Zr3Bi2Sn (Cmcm)

This crystal was built from Hf3Bi2Sb (Cmcm; itself a constructed crystal) by replacing Hf by Zr, then replacing Sb by Sn.

How was it computed?
The geometry is from r2SCAN (500 eV cutoff) under symmetry constraints. Values from the hybrid HSE06, PBEsol and the machine-learned potential PET-OMAD-S follow a separate relaxation.

Computing times, on virtual CPUs of a shared AMD EPYC server
Method | k-points | One run
r2SCAN | 9×9×2 | 2.1 min on 1 CPU
PBEsol | 9×9×2 | 85 s on 1 CPU
r2SCAN+SOC | 9×9×2 | 1.8 min on 4 CPUs
HSE06 | 9×9×2 | 1.7 min on 8 CPUs
HSEsol | 9×9×2 | 86 s on 8 CPUs
PET-OMAD-S | n/a | under 1 s on 1 CPU
One run is the wall time to compute the 12-atom cell from scratch, at fixed geometry with those k-points, plus any analysis of its bands, orbitals and charges, which differs between methods.

HSE06 tends to make a metal's bands too wide and its moments too large, so a GGA is often nearer to measurement. The density of states is a broadened average over interpolated bands, and can be 20% or more from the value at the Fermi level itself.

Where are the atoms?
The crystal is orthorhombic (Cmcm). Its primitive cell in fractional coordinates:
a, b, c = 5.744, 5.744, 14.414 Å; α, β, γ = 90°, 90°, 140.88°
Sn 0.1693 0.8307 0.25
Sn 0.8307 0.1693 0.75
Zr 0.8818 0.1182 0.25
Zr 0.1182 0.8818 0.75
Zr 0.5731 0.4269 0.112
Zr 0.4269 0.5731 0.888
Zr 0.4269 0.5731 0.612
Zr 0.5731 0.4269 0.388
Bi 0.8593 0.1407 0.0487
Bi 0.1407 0.8593 0.9513
Bi 0.1407 0.8593 0.5487
Bi 0.8593 0.1407 0.4513

What does the calculation predict?
Property | r2SCAN | HSE06 | PBEsol | PET-OMAD-S
Formation energy (eV/atom) | −0.440 | −0.469 | −0.439 | −0.472
Volume per atom (Å³) | 25.01 | 24.62 | 24.12 | 24.12
Bulk modulus (GPa) | 88 | 87 | 94 | 89
Density of states within 0.4 eV of E_F (states/eV per atom) | 0.74 | 0.59 | 0.84 | n/a
Shear modulus (GPa) | 41 | n/a | 43 | 52
Debye temperature from elasticity (K) | 243 | n/a | 247 | 270

It has no band gap in r2SCAN, and the states at the Fermi level are mainly Zr d. It has none in HSE06 or HSEsol either.

What is known of its stability?
At 0 K, PBEsol finds no imaginary vibration at the zone centre.